Relaxed structures: Fm-3m BaO(100) on I4/mmm K2HgO2(001)

1 cell of BaO(100) on 1 of K2HgO2(001), with [01-1] along [010]; the film is strained by −1.1% and −1.1% in the plane and +1.0% along its normal. The learned potential PET-MAD placed the film on the substrate, for up to three pairs of terminations. DFT then relaxed up to 6 Å on each side of the interface, with the rest of the substrate held and the rest of the film rigid, and the same atoms of each slab alone.

The interface (7 Ba, 3 Hg, 6 K and 13 O atoms), relaxed in r2SCAN+rVV10:
29
Lattice="3.856 0 0 0 3.856 0 0 0 51.2" pbc="T T F"
K 1.935 1.931 6.684
O 0.008 0.003 7.106
Hg 0.004 0.003 9.08
O 3.851 3.855 11.051
K 1.928 1.928 11.436
K 0 0 13.675
O 1.928 1.928 14.066
Hg 1.928 1.928 16.053
O 1.928 1.928 18.039
K 0 0 18.43
K 1.928 1.928 20.669
O 0 0 21.062
Hg 0.007 0.002 23.03
O 0.014 0.004 24.998
K 1.941 1.932 25.29
Ba 0.014 0.005 27.843
O 1.94 1.934 27.949
O 0.015 0.005 30.568
Ba 1.943 1.933 30.619
Ba 0.016 0.006 33.409
O 1.944 1.934 33.409
O 0.016 0.006 36.196
Ba 1.944 1.934 36.196
Ba 0.016 0.006 38.982
O 1.944 1.934 38.982
O 0.011 0.01 41.842
Ba 1.947 1.937 41.782
O 1.941 1.927 44.389
Ba 0.016 0.004 44.541

The slab of I4/mmm K2HgO2(001) alone (3 Hg, 6 K and 6 O atoms), relaxed in r2SCAN+rVV10:
15
Lattice="3.856 0 0 0 3.856 0 0 0 32" pbc="T T F"
K 1.935 1.931 6.627
O 0.008 0.003 7.048
Hg 0.004 0.003 9.023
O 3.851 3.855 10.993
K 1.928 1.928 11.379
K 0 0 13.618
O 1.928 1.928 14.009
Hg 1.928 1.928 15.996
O 1.928 1.928 17.982
K 0 0 18.373
K 1.928 1.928 20.612
O 0 0.001 21.009
Hg 0 3.854 22.978
O 3.855 3.853 24.947
K 1.927 1.925 25.341

The strained slab of Fm-3m BaO(100) alone (7 Ba and 7 O atoms), relaxed in r2SCAN+rVV10:
14
Lattice="3.856 0 0 0 3.856 0 0 0 30.24" pbc="T T F"
Ba 0.022 0.007 6.782
O 1.949 1.933 6.929
O 0.022 0.008 9.45
Ba 1.95 1.935 9.537
Ba 0.023 0.007 12.333
O 1.951 1.935 12.333
O 0.023 0.007 15.12
Ba 1.951 1.935 15.12
Ba 0.023 0.007 17.907
O 1.951 1.935 17.907
Ba 1.954 1.938 20.706
O 0.018 0.011 20.766
O 1.948 1.928 23.314
Ba 0.024 0.006 23.465
